Relaxed structures from a DFT study of CH3CCH adsorbed on Si/Ti-terminated C54-TiSi2(131) (axes a < b < c)

They can include metastable forms and reference structures, such as a clean host or a free molecule. Learned potentials proposed many of the starting structures, and made any amorphous part.

A slab (C3H4Si48Ti24), relaxed in rev-vdW-DF2 with the first 36 atoms held:
79
Lattice="11.2998 0 0 -0.3276 9.7828 0 0 0 25" pbc="T T F"
Ti 2.534 0.134 6.02
Si -0.004 1.211 6
Si 8.731 2.317 6.04
Ti 6.192 3.394 6.02
Si 3.653 4.472 6
Si 1.088 5.578 6.04
Ti 9.849 6.655 6.02
Si 7.311 7.733 6
Si 4.746 8.839 6.04
Si 6.667 0.95 6.575
Si 4.103 2.057 6.615
Ti 1.564 3.134 6.596
Si 10.325 4.211 6.575
Si 7.76 5.317 6.615
Ti 5.221 6.395 6.596
Si 2.682 7.472 6.575
Si 0.117 8.578 6.615
Ti 8.879 9.656 6.596
Si 4.083 0.167 8.302
Si 1.518 1.274 8.342
Ti 10.279 2.351 8.322
Si 7.74 3.428 8.302
Si 5.175 4.535 8.342
Ti 2.636 5.612 8.322
Si 0.098 6.689 8.302
Si 8.832 7.796 8.342
Ti 6.294 8.873 8.322
Si 8.189 1.013 8.918
Ti 5.651 2.09 8.898
Si 3.112 3.168 8.878
Si 0.547 4.274 8.918
Ti 9.308 5.351 8.898
Si 6.769 6.428 8.878
Si 4.204 7.535 8.918
Ti 1.666 8.612 8.898
Si 10.427 9.69 8.878
Si 0.532 2.419 10.627
Si 7.825 8.92 10.616
Si 5.598 0.252 10.674
Ti 3.045 1.32 10.686
Si 9.254 3.509 10.659
Ti 6.707 4.571 10.65
Si 4.163 5.644 10.654
Si 1.597 6.792 10.699
Ti 10.35 7.856 10.681
Ti 9.736 1.056 11.197
Si 7.236 2.129 11.161
Si 4.645 3.223 11.201
Si 10.836 5.406 11.151
Ti 5.749 7.565 11.207
Si 3.242 8.652 11.197
Si 0.943 0.018 11.252
Si 8.237 6.532 11.268
Ti 2.071 4.349 11.398
Ti 7.122 0.286 12.883
Si 4.668 1.288 12.931
Ti 10.794 3.537 12.885
Si 8.34 4.542 12.868
Si 5.704 5.695 12.914
Si 0.63 7.867 12.893
Si 2.001 2.421 12.999
Ti 3.13 6.763 12.959
Si 9.274 9.02 12.957
Ti 6.252 3.23 13.399
Ti 9.793 6.557 13.405
Si 11.249 1.046 13.48
Si 8.761 2.107 13.515
Si 3.794 4.203 13.536
Si 7.267 7.595 13.487
Si 4.744 8.622 13.505
Ti 2.226 9.778 13.457
Si 0.9 5.524 13.601
C 3.345 5.377 14.924
C 2.088 5.939 15.011
H 4.093 5.574 15.707
H 0.856 7.487 15.925
C 1.659 6.78 16.188
H 2.51 7.355 16.593
H 1.275 6.135 16.995

A slab (C3H4Si48Ti24), relaxed in rev-vdW-DF2 with the first 36 atoms held:
79
Lattice="11.2998 0 0 -0.3276 9.7828 0 0 0 25" pbc="T T F"
Ti 2.534 0.134 6.02
Si -0.004 1.211 6
Si 8.731 2.317 6.04
Ti 6.192 3.394 6.02
Si 3.653 4.472 6
Si 1.088 5.578 6.04
Ti 9.849 6.655 6.02
Si 7.311 7.733 6
Si 4.746 8.839 6.04
Si 6.667 0.95 6.575
Si 4.103 2.057 6.615
Ti 1.564 3.134 6.596
Si 10.325 4.211 6.575
Si 7.76 5.317 6.615
Ti 5.221 6.395 6.596
Si 2.682 7.472 6.575
Si 0.117 8.578 6.615
Ti 8.879 9.656 6.596
Si 4.083 0.167 8.302
Si 1.518 1.274 8.342
Ti 10.279 2.351 8.322
Si 7.74 3.428 8.302
Si 5.175 4.535 8.342
Ti 2.636 5.612 8.322
Si 0.098 6.689 8.302
Si 8.832 7.796 8.342
Ti 6.294 8.873 8.322
Si 8.189 1.013 8.918
Ti 5.651 2.09 8.898
Si 3.112 3.168 8.878
Si 0.547 4.274 8.918
Ti 9.308 5.351 8.898
Si 6.769 6.428 8.878
Si 4.204 7.535 8.918
Ti 1.666 8.612 8.898
Si 10.427 9.69 8.878
Si 0.512 2.398 10.615
Si 4.19 5.68 10.626
Si 5.581 0.269 10.7
Ti 3.036 1.335 10.68
Si 9.257 3.514 10.674
Ti 6.702 4.58 10.688
Si 1.612 6.771 10.659
Ti 10.364 7.832 10.65
Si 7.818 8.907 10.651
Si 3.194 8.668 11.149
Ti 9.735 1.045 11.204
Si 7.228 2.129 11.199
Ti 2.094 4.317 11.195
Si 10.895 5.39 11.16
Si 8.302 6.484 11.204
Si 0.924 0.01 11.268
Si 4.602 3.278 11.251
Ti 5.732 7.609 11.398
Si 4.614 1.349 12.901
Ti 10.782 3.548 12.882
Si 8.326 4.552 12.936
Ti 3.153 6.799 12.883
Si 0.699 7.804 12.872
Si 9.358 8.954 12.905
Ti 7.115 0.245 12.962
Si 1.957 2.498 12.955
Si 5.655 5.683 13.003
Ti 2.48 0.034 13.407
Ti 9.913 6.491 13.398
Si 11.249 1.071 13.485
Si 8.731 2.106 13.499
Ti 6.211 3.258 13.459
Si 3.604 4.307 13.475
Si 1.121 5.369 13.515
Si 7.454 7.472 13.542
Si 4.559 8.784 13.591
C 7.022 8.619 14.981
C 5.767 9.192 14.965
H 5.777 0.064 15.791
H 9.029 8.716 15.825
C 7.975 8.807 16.134
H 8.174 0.014 16.602
H 7.789 8.037 16.902

A slab (C3H4Si48Ti24), relaxed in rev-vdW-DF2 with the first 36 atoms held:
79
Lattice="11.2998 0 0 -0.3276 9.7828 0 0 0 25" pbc="T T F"
Ti 2.534 0.134 6.02
Si -0.004 1.211 6
Si 8.731 2.317 6.04
Ti 6.192 3.394 6.02
Si 3.653 4.472 6
Si 1.088 5.578 6.04
Ti 9.849 6.655 6.02
Si 7.311 7.733 6
Si 4.746 8.839 6.04
Si 6.667 0.95 6.575
Si 4.103 2.057 6.615
Ti 1.564 3.134 6.596
Si 10.325 4.211 6.575
Si 7.76 5.317 6.615
Ti 5.221 6.395 6.596
Si 2.682 7.472 6.575
Si 0.117 8.578 6.615
Ti 8.879 9.656 6.596
Si 4.083 0.167 8.302
Si 1.518 1.274 8.342
Ti 10.279 2.351 8.322
Si 7.74 3.428 8.302
Si 5.175 4.535 8.342
Ti 2.636 5.612 8.322
Si 0.098 6.689 8.302
Si 8.832 7.796 8.342
Ti 6.294 8.873 8.322
Si 8.189 1.013 8.918
Ti 5.651 2.09 8.898
Si 3.112 3.168 8.878
Si 0.547 4.274 8.918
Ti 9.308 5.351 8.898
Si 6.769 6.428 8.878
Si 4.204 7.535 8.918
Ti 1.666 8.612 8.898
Si 10.427 9.69 8.878
Si 0.532 2.381 10.613
Si 9.305 3.483 10.618
Si 4.16 5.66 10.591
Si 7.828 8.915 10.617
Si 5.591 0.274 10.705
Ti 3.05 1.327 10.672
Ti 6.704 4.58 10.688
Si 1.614 6.798 10.701
Ti 10.367 7.862 10.675
Ti 9.738 1.034 11.204
Si 7.248 2.143 11.17
Ti 2.087 4.311 11.215
Si 10.896 5.417 11.179
Si 3.242 8.677 11.191
Si 4.596 3.26 11.252
Si 8.276 6.512 11.29
Ti 5.752 7.562 11.273
Si 0.635 9.778 11.277
Ti 7.128 0.336 12.91
Ti 10.812 3.53 12.869
Si 8.423 4.456 12.852
Si 5.533 5.677 12.905
Ti 3.158 6.799 12.897
Si 4.678 1.319 12.967
Si 2 2.462 12.954
Si 0.684 7.809 12.974
Si 9.307 9.02 12.998
Ti 6.249 3.364 13.377
Ti 2.542 0.01 13.459
Si -0.026 1.048 13.489
Si 3.571 4.322 13.505
Si 1.072 5.403 13.521
Ti 9.825 6.499 13.454
Si 7.271 7.723 13.458
Si 4.688 8.717 13.528
Si 8.832 2.051 13.58
C 7.069 5.061 14.37
C 7.782 6.335 14.605
H 6.274 3.256 15.486
C 6.762 4.263 15.629
H 7.957 6.59 15.666
H 7.69 4.046 16.183
H 6.067 4.827 16.273

A slab (C3H4Si48Ti24), relaxed in rev-vdW-DF2 with the first 36 atoms held:
79
Lattice="11.2998 0 0 -0.3276 9.7828 0 0 0 25" pbc="T T F"
Ti 2.534 0.134 6.02
Si -0.004 1.211 6
Si 8.731 2.317 6.04
Ti 6.192 3.394 6.02
Si 3.653 4.472 6
Si 1.088 5.578 6.04
Ti 9.849 6.655 6.02
Si 7.311 7.733 6
Si 4.746 8.839 6.04
Si 6.667 0.95 6.575
Si 4.103 2.057 6.615
Ti 1.564 3.134 6.596
Si 10.325 4.211 6.575
Si 7.76 5.317 6.615
Ti 5.221 6.395 6.596
Si 2.682 7.472 6.575
Si 0.117 8.578 6.615
Ti 8.879 9.656 6.596
Si 4.083 0.167 8.302
Si 1.518 1.274 8.342
Ti 10.279 2.351 8.322
Si 7.74 3.428 8.302
Si 5.175 4.535 8.342
Ti 2.636 5.612 8.322
Si 0.098 6.689 8.302
Si 8.832 7.796 8.342
Ti 6.294 8.873 8.322
Si 8.189 1.013 8.918
Ti 5.651 2.09 8.898
Si 3.112 3.168 8.878
Si 0.547 4.274 8.918
Ti 9.308 5.351 8.898
Si 6.769 6.428 8.878
Si 4.204 7.535 8.918
Ti 1.666 8.612 8.898
Si 10.427 9.69 8.878
Si 0.531 2.38 10.612
Si 9.306 3.478 10.612
Si 4.159 5.66 10.589
Si 7.825 8.916 10.628
Si 5.59 0.27 10.701
Ti 3.048 1.321 10.665
Ti 6.7 4.574 10.685
Si 1.615 6.798 10.703
Ti 10.366 7.862 10.673
Ti 9.737 1.034 11.21
Si 7.246 2.141 11.168
Si 4.59 3.256 11.248
Ti 2.088 4.31 11.221
Si 10.903 5.414 11.175
Si 3.242 8.673 11.194
Si 8.281 6.503 11.265
Ti 5.752 7.559 11.283
Si 0.634 9.778 11.279
Si 8.424 4.456 12.834
Ti 7.116 0.343 12.912
Si 4.67 1.316 12.942
Si 1.997 2.455 12.948
Ti 10.805 3.528 12.869
Si 5.545 5.678 12.916
Ti 3.156 6.79 12.895
Si 0.677 7.815 12.979
Si 9.309 9.017 13.009
Ti 6.243 3.348 13.386
Ti 2.54 0.01 13.464
Si -0.031 1.049 13.496
Si 3.589 4.313 13.511
Si 1.065 5.408 13.509
Ti 9.835 6.492 13.457
Si 7.259 7.742 13.469
Si 4.674 8.717 13.531
Si 8.821 2.055 13.585
C 7.063 5.097 14.281
C 7.792 6.344 14.566
H 6.87 4.457 15.193
H 9.829 6.507 15.523
C 8.699 6.493 15.754
H 8.547 7.442 16.287
H 8.616 5.65 16.457

A slab (C3H4Si48Ti24), relaxed in rev-vdW-DF2 with the first 36 atoms held:
79
Lattice="11.2998 0 0 -0.3276 9.7828 0 0 0 25" pbc="T T F"
Ti 2.534 0.134 6.02
Si -0.004 1.211 6
Si 8.731 2.317 6.04
Ti 6.192 3.394 6.02
Si 3.653 4.472 6
Si 1.088 5.578 6.04
Ti 9.849 6.655 6.02
Si 7.311 7.733 6
Si 4.746 8.839 6.04
Si 6.667 0.95 6.575
Si 4.103 2.057 6.615
Ti 1.564 3.134 6.596
Si 10.325 4.211 6.575
Si 7.76 5.317 6.615
Ti 5.221 6.395 6.596
Si 2.682 7.472 6.575
Si 0.117 8.578 6.615
Ti 8.879 9.656 6.596
Si 4.083 0.167 8.302
Si 1.518 1.274 8.342
Ti 10.279 2.351 8.322
Si 7.74 3.428 8.302
Si 5.175 4.535 8.342
Ti 2.636 5.612 8.322
Si 0.098 6.689 8.302
Si 8.832 7.796 8.342
Ti 6.294 8.873 8.322
Si 8.189 1.013 8.918
Ti 5.651 2.09 8.898
Si 3.112 3.168 8.878
Si 0.547 4.274 8.918
Ti 9.308 5.351 8.898
Si 6.769 6.428 8.878
Si 4.204 7.535 8.918
Ti 1.666 8.612 8.898
Si 10.427 9.69 8.878
Si 0.52 2.392 10.614
Si 4.196 5.633 10.598
Si 1.673 6.737 10.597
Si 7.82 8.911 10.592
Si 5.591 0.269 10.699
Ti 3.045 1.338 10.689
Si 9.248 3.532 10.696
Ti 6.705 4.59 10.676
Ti 10.373 7.842 10.689
Ti 9.73 1.044 11.249
Si 7.224 2.15 11.185
Ti 2.096 4.302 11.216
Si 10.894 5.414 11.182
Ti 5.734 7.569 11.216
Si 3.231 8.674 11.179
Si 4.615 3.253 11.284
Si 8.264 6.522 11.278
Si 0.628 9.778 11.322
Ti 3.184 6.77 12.839
Si 9.148 8.905 12.817
Ti 7.138 0.286 12.905
Ti 10.787 3.591 12.888
Si 8.327 4.582 12.947
Si 0.754 7.718 12.874
Si 4.677 1.281 12.968
Si 1.979 2.491 13.017
Si 5.636 5.717 12.955
Si 11.22 1.163 13.446
Si 8.685 2.192 13.517
Ti 6.204 3.263 13.455
Si 3.625 4.303 13.495
Ti 9.882 6.551 13.454
Si 7.214 7.558 13.546
Si 4.728 8.654 13.513
Ti 2.186 9.752 13.457
Si 1.162 5.342 13.558
C 0.516 8.507 14.577
C 0.56 0.082 14.822
H 0.833 7.88 15.428
C 0.664 0.662 16.215
H 0.922 1.733 16.191
H 10.995 0.576 16.737
H 1.417 0.128 16.819
